Relaxed surfaces of V4Mg2B9 (R-3m)

Miller indices refer to the conventional cell with roughly a = 3.0 Å, c = 106.5 Å. A slab's termination, or an adsorbate's site, needn't be the most stable one. Unless it was free, the lattice is the bulk crystal's, which may come from another functional.

A (1 0 -1 16) slab (90 B, 20 Mg and 40 V atoms), relaxed in r2SCAN with the first 56 atoms held:
150
Lattice="2.9989 0 0 0 38.1003 0 0 0 26.5216" pbc="T T F"
V 0 16.994 11.148
B 0 21.797 11.132
B 1.499 18.685 11.417
V 1.499 23.514 11.391
B 1.499 28.344 11.365
V 0 30.058 11.626
B 0 34.891 11.598
B 0 25.228 11.652
B 1.499 3.354 11.825
Mg 1.499 8.079 11.839
B 1.499 31.775 11.885
V 1.499 36.601 11.86
Mg 0 5.328 11.983
B 0 0.219 12.119
B 0 18.998 12.224
Mg 0 13.889 12.36
Mg 1.499 11.138 12.504
B 1.499 15.864 12.518
V 1.499 20.717 12.483
B 1.499 25.542 12.459
B 0 22.426 12.745
V 0 27.26 12.718
B 0 32.09 12.691
B 1.499 0.532 12.926
B 1.499 28.973 12.978
V 1.499 33.803 12.952
V 0 2.223 13.195
B 0 35.521 13.211
B 0 16.169 13.329
B 1.499 3.992 13.434
V 1.499 17.938 13.567
B 1.499 22.741 13.552
B 0 19.629 13.837
V 0 24.458 13.811
B 0 29.288 13.785
V 1.499 31.002 14.045
B 1.499 35.836 14.017
B 1.499 26.172 14.071
B 0 4.298 14.244
Mg 0 9.023 14.258
B 0 32.719 14.304
V 0 37.545 14.279
Mg 1.499 6.272 14.403
B 1.499 1.163 14.538
B 1.499 19.943 14.644
Mg 1.499 14.833 14.779
Mg 0 12.082 14.923
B 0 16.808 14.938
V 0 21.661 14.902
B 0 26.486 14.878
V 1.499 28.204 15.137
B 1.499 33.034 15.111
B 1.499 23.37 15.165
B 0 1.477 15.345
B 0 29.918 15.397
V 0 34.748 15.371
Mg 0 12.462 6.929
Mg 1.499 9.567 7.327
B 0 17.275 7.472
B 0 36.587 7.478
B 1.499 14.117 7.677
B 1.499 23.778 7.703
V 1.499 18.823 7.801
B 0 20.502 7.925
B 0 30.305 7.938
B 1.499 36.816 7.944
V 0 25.33 8.038
B 1.499 27.017 8.158
B 0 14.457 8.279
V 1.499 31.856 8.273
B 0 33.55 8.397
V 0 0.366 8.533
B 1.499 20.978 8.495
B 1.499 1.948 8.681
V 1.499 16.124 8.711
B 0 27.497 8.729
V 0 22.608 8.952
B 1.499 33.978 9.043
Mg 0 7.156 9.088
B 0 17.79 9.069
V 1.499 29.135 9.187
B 0 2.409 9.304
B 1.499 24.303 9.299
Mg 1.499 4.316 9.361
B 0 30.831 9.535
V 0 35.625 9.463
B 1.499 37.353 9.694
Mg 1.499 12.965 9.79
B 1.499 18.108 9.843
Mg 0 10.186 9.958
B 0 14.977 10.042
V 0 19.802 10.118
B 0 24.636 10.078
B 1.499 21.497 10.275
B 1.499 31.162 10.313
V 1.499 26.328 10.352
B 0 28.032 10.51
B 0 37.683 10.513
V 0 32.861 10.588
V 1.499 1.292 10.834
B 1.499 34.557 10.775
B 1.499 15.245 10.869
B 0 3.035 10.989
V 1.499 3.163 15.613
B 1.499 36.455 15.65
B 0 4.943 15.849
B 1.499 17.144 15.791
V 0 18.883 15.935
B 0 23.697 16.015
B 1.499 20.573 16.215
V 1.499 25.397 16.175
B 1.499 30.22 16.256
V 0 31.926 16.412
B 0 27.087 16.451
B 0 36.751 16.486
V 1.499 0.374 16.664
B 1.499 5.198 16.66
B 1.499 33.614 16.681
Mg 1.499 9.989 16.812
B 0 2.092 16.98
Mg 0 7.211 16.952
B 0 20.921 16.99
B 1.499 27.421 17.23
V 1.499 22.612 17.326
Mg 0 15.9 17.421
B 1.499 17.833 17.443
B 0 33.936 17.463
V 0 29.115 17.578
Mg 1.499 13.027 17.687
B 0 24.23 17.803
V 1.499 35.602 17.792
B 1.499 2.414 17.86
V 0 4.159 17.876
B 1.499 30.752 18.032
B 0 18.315 18.096
B 0 37.247 18.235
V 1.499 19.924 18.275
B 1.499 24.709 18.372
B 1.499 5.676 18.475
V 0 26.394 18.491
B 0 21.482 18.583
B 0 31.229 18.606
V 1.499 32.905 18.727
B 1.499 27.946 18.827
B 1.499 37.727 18.838
V 0 1.167 18.897
B 0 6.025 19.064
B 0 34.464 19.055
Mg 0 10.609 19.445
Mg 1.499 7.728 19.761

A (1 0 -1 16) slab (90 B, 20 Mg and 40 V atoms), relaxed in r2SCAN with the first 54 atoms held:
150
Lattice="2.9989 0 0 0 38.1003 0 0 0 26.5514" pbc="T T F"
B 1.499 26.238 11.312
V 1.499 31.067 11.286
B 1.499 35.897 11.26
B 0 4.344 11.492
B 0 32.781 11.546
V 0 37.611 11.52
B 1.499 10.907 11.719
Mg 1.499 15.633 11.733
B 1.499 1.228 11.779
V 1.499 6.054 11.755
Mg 0 12.881 11.878
B 0 7.772 12.013
B 0 26.552 12.119
Mg 0 21.442 12.254
Mg 1.499 18.691 12.399
B 1.499 23.417 12.413
V 1.499 28.27 12.377
B 1.499 33.095 12.353
B 0 1.543 12.586
B 0 29.979 12.64
V 0 34.813 12.612
V 1.499 3.256 12.846
B 1.499 8.086 12.82
B 1.499 36.527 12.872
B 0 4.974 13.105
V 0 9.777 13.09
B 0 23.722 13.223
B 1.499 11.546 13.328
B 1.499 30.294 13.446
V 1.499 25.491 13.462
B 0 27.182 13.731
V 0 32.011 13.705
B 0 36.841 13.679
V 1.499 0.455 13.939
B 1.499 5.289 13.912
B 1.499 33.725 13.966
B 0 11.851 14.139
B 0 2.172 14.198
V 0 6.998 14.174
Mg 0 16.577 14.153
Mg 1.499 13.826 14.297
B 1.499 8.716 14.433
B 1.499 27.496 14.538
Mg 1.499 22.386 14.674
Mg 0 19.635 14.818
B 0 24.361 14.832
V 0 29.214 14.797
B 0 34.039 14.772
B 1.499 2.487 15.005
V 1.499 35.757 15.031
B 1.499 30.923 15.059
B 0 9.03 15.239
V 0 4.201 15.266
B 0 37.471 15.292
Mg 0 20.01 6.822
Mg 1.499 17.115 7.223
B 0 24.822 7.372
B 1.499 21.664 7.577
B 1.499 31.337 7.593
V 1.499 26.369 7.698
B 0 28.05 7.815
B 0 37.864 7.832
V 0 32.888 7.931
B 1.499 6.232 8.074
B 1.499 34.575 8.053
V 1.499 1.316 8.167
B 0 22.004 8.178
B 0 3.003 8.285
V 0 7.79 8.381
B 1.499 28.528 8.381
B 1.499 9.398 8.561
V 1.499 23.67 8.61
B 0 35.053 8.624
V 0 30.163 8.833
B 1.499 3.483 8.853
Mg 0 14.685 8.976
B 0 25.339 8.969
V 1.499 36.695 9.078
B 0 9.881 9.214
Mg 1.499 11.813 9.234
B 1.499 31.859 9.191
V 0 5.102 9.332
B 0 0.291 9.428
B 1.499 6.794 9.667
Mg 1.499 20.514 9.688
B 1.499 25.657 9.741
Mg 0 17.726 9.852
B 0 22.529 9.942
V 0 27.355 10.011
B 0 32.19 9.971
B 1.499 0.625 10.207
B 1.499 29.052 10.159
V 1.499 33.883 10.246
B 0 7.142 10.441
B 0 35.589 10.402
V 0 2.316 10.481
B 1.499 4.017 10.642
V 1.499 8.833 10.722
B 1.499 22.798 10.766
B 0 10.571 10.865
B 0 29.365 11
V 0 24.548 11.059
V 1.499 10.72 15.493
B 1.499 5.903 15.551
B 1.499 24.697 15.686
B 0 12.47 15.785
V 0 26.435 15.829
B 0 31.251 15.909
B 1.499 28.126 16.11
V 1.499 32.952 16.07
B 1.499 37.779 16.149
V 0 1.385 16.305
B 0 34.643 16.344
B 0 6.215 16.392
V 1.499 7.913 16.54
B 1.499 3.077 16.581
B 1.499 12.739 16.61
Mg 1.499 17.542 16.699
B 0 9.61 16.81
Mg 0 14.754 16.864
B 0 28.474 16.885
B 1.499 34.977 17.123
V 1.499 30.165 17.22
Mg 0 23.454 17.317
B 1.499 25.387 17.338
B 0 3.409 17.361
V 0 36.673 17.473
B 1.499 9.929 17.582
Mg 1.499 20.583 17.576
V 1.499 5.105 17.719
B 0 31.785 17.698
B 1.499 0.215 17.927
V 0 11.598 17.941
B 0 25.87 17.991
B 0 6.74 18.17
V 1.499 27.478 18.171
B 1.499 32.264 18.267
B 1.499 13.264 18.373
V 0 33.951 18.385
B 0 0.693 18.498
B 0 29.036 18.478
V 1.499 2.38 18.62
B 1.499 7.218 18.737
B 1.499 35.504 18.72
V 0 8.898 18.853
B 0 3.931 18.958
B 0 13.604 18.975
B 1.499 10.446 19.18
Mg 0 18.153 19.328
Mg 1.499 15.257 19.729

A (1 0 -1 13) slab (90 B, 20 Mg and 40 V atoms), relaxed in r2SCAN with the first 56 atoms held:
150
Lattice="2.9989 0 0 -1.4994 37.2348 0 0 0 26.8558" pbc="T T F"
B 1.499 6.511 11.234
V 1.499 29.523 11.202
B 0 3.364 11.323
V 0 20.166 11.445
Mg 0 8.471 11.52
B 1.499 34.345 11.49
Mg 1.499 11.226 11.555
B 0 31.217 11.574
B 0 24.96 11.741
B 1.499 21.836 11.823
V 0 36.038 11.861
B 1.499 3.624 12.149
V 1.499 26.657 12.111
B 0 0.5 12.231
Mg 1.499 14.235 12.417
B 1.499 31.478 12.399
V 0 5.294 12.528
Mg 0 16.989 12.452
B 0 28.35 12.483
B 0 22.097 12.649
B 1.499 18.949 12.739
V 0 33.172 12.77
B 1.499 7.044 12.881
V 1.499 23.795 13.019
B 1.499 0.762 13.056
B 1.499 34.869 13.14
B 1.499 28.611 13.308
V 0 2.451 13.429
B 0 25.483 13.392
B 0 19.201 13.567
B 0 7.296 13.709
V 0 30.308 13.678
B 1.499 4.149 13.799
V 1.499 20.951 13.92
Mg 1.499 9.256 13.996
Mg 0 12.011 14.031
B 1.499 32.002 14.049
B 0 35.13 13.965
B 1.499 25.745 14.217
B 0 22.621 14.299
V 1.499 36.823 14.337
B 0 4.409 14.625
V 0 27.442 14.587
B 1.499 1.285 14.707
Mg 0 15.02 14.893
Mg 1.499 17.774 14.928
B 0 32.263 14.874
V 1.499 6.079 15.003
B 1.499 29.135 14.958
B 1.499 22.882 15.125
B 0 19.734 15.214
V 1.499 33.957 15.246
B 0 7.829 15.357
B 0 1.547 15.532
V 0 24.58 15.494
B 0 35.654 15.616
Mg 0 15.912 6.94
Mg 1.499 13.007 7.143
B 1.499 36.299 7.492
B 1.499 30.045 7.558
B 0 26.876 7.718
V 0 3.841 7.793
B 1.499 17.516 7.794
B 0 20.67 7.796
B 1.499 5.321 7.988
V 0 31.572 7.98
B 0 36.517 7.972
V 1.499 22.194 8.22
B 1.499 27.106 8.184
B 1.499 33.248 8.21
B 0 17.817 8.415
B 0 23.861 8.463
V 0 0.856 8.647
B 0 5.746 8.701
Mg 0 10.493 8.747
V 0 28.829 8.717
B 1.499 2.544 8.765
Mg 1.499 7.654 8.858
B 0 33.619 8.885
V 1.499 19.445 8.961
B 1.499 24.24 9.141
B 1.499 30.477 9.174
B 0 21.085 9.422
V 1.499 35.222 9.414
B 0 2.825 9.656
V 0 25.857 9.673
B 0 36.942 9.746
Mg 0 13.449 9.811
Mg 1.499 16.232 9.826
B 1.499 27.57 9.951
B 0 30.726 9.968
V 1.499 4.521 10.091
B 0 18.222 10.214
B 1.499 21.35 10.215
B 0 6.265 10.382
V 1.499 32.396 10.357
V 0 23.029 10.605
B 1.499 37.204 10.586
B 0 34.076 10.651
B 0 27.837 10.803
B 1.499 24.695 10.9
V 1.499 1.671 10.98
B 1.499 18.437 11.054
B 0 29.392 15.789
V 1.499 3.218 15.88
B 1.499 26.274 15.881
B 1.499 20.007 16.088
V 1.499 31.076 16.145
B 1.499 8.066 16.182
B 0 4.925 16.267
V 0 21.731 16.34
B 0 32.756 16.487
B 1.499 35.895 16.47
Mg 0 10.058 16.6
Mg 1.499 12.839 16.641
B 1.499 23.394 16.731
B 0 26.532 16.731
V 1.499 0.361 16.774
V 1.499 28.245 17.034
B 1.499 5.173 17.103
B 0 2.059 17.209
B 1.499 33.032 17.287
V 0 6.872 17.418
B 0 23.685 17.526
B 0 29.933 17.457
Mg 0 18.658 17.631
Mg 1.499 15.79 17.711
V 0 34.685 17.687
B 1.499 20.581 17.778
B 1.499 8.522 17.937
V 1.499 25.325 17.949
B 1.499 2.318 18.1
V 0 4.037 18.217
B 1.499 36.268 18.255
B 1.499 30.189 18.358
B 0 21.017 18.463
B 0 26.92 18.521
V 0 31.967 18.5
B 0 8.747 18.628
V 1.499 22.604 18.746
B 1.499 5.591 18.888
B 1.499 33.452 18.911
B 0 36.701 18.888
V 0 0.997 19.059
B 0 24.143 19.148
B 1.499 27.364 19.15
Mg 0 13.267 19.308
V 0 28.894 19.314
B 0 5.856 19.352
Mg 1.499 10.363 19.485
